Relaxed surfaces of LiSbO2 (Pbcn)

Miller indices refer to the conventional cell with roughly a = 17.4 Å, b = 5.5 Å, c = 4.9 Å. A slab's termination, or an adsorbate's site, needn't be the most stable one. Unless it was free, the lattice is the bulk crystal's, which may come from another functional.

A (100) slab (8 Li, 16 O and 8 Sb atoms), relaxed in r2SCAN+rVV10:
32
Lattice="4.8604 0 0 0 5.5247 0 0 0 28.4856" pbc="T T F"
Sb 2.444 1.192 7.134
Sb 0.013 4.332 7.134
O 4.364 0.719 7.485
O 1.934 4.806 7.485
O 2.058 1.845 8.864
O 4.489 3.68 8.864
Li 0.124 1.832 9.161
Li 2.554 3.693 9.161
Li 2.555 0.932 10.464
Li 0.125 4.593 10.464
O 4.489 0.916 10.759
O 2.059 4.609 10.759
O 1.935 2.047 12.142
O 4.365 3.477 12.142
Sb 0.015 1.565 12.492
Sb 2.446 3.96 12.492
Sb 2.415 1.565 15.994
Sb 4.845 3.96 15.994
O 0.495 2.047 16.344
O 2.926 3.477 16.344
O 2.802 0.916 17.726
O 0.371 4.609 17.726
Li 4.736 0.932 18.022
Li 2.305 4.593 18.022
Li 2.306 1.832 19.325
Li 4.737 3.693 19.325
O 0.372 1.845 19.621
O 2.802 3.68 19.621
O 2.927 0.719 21
O 0.496 4.806 21
Sb 4.847 1.192 21.352
Sb 2.417 4.332 21.352
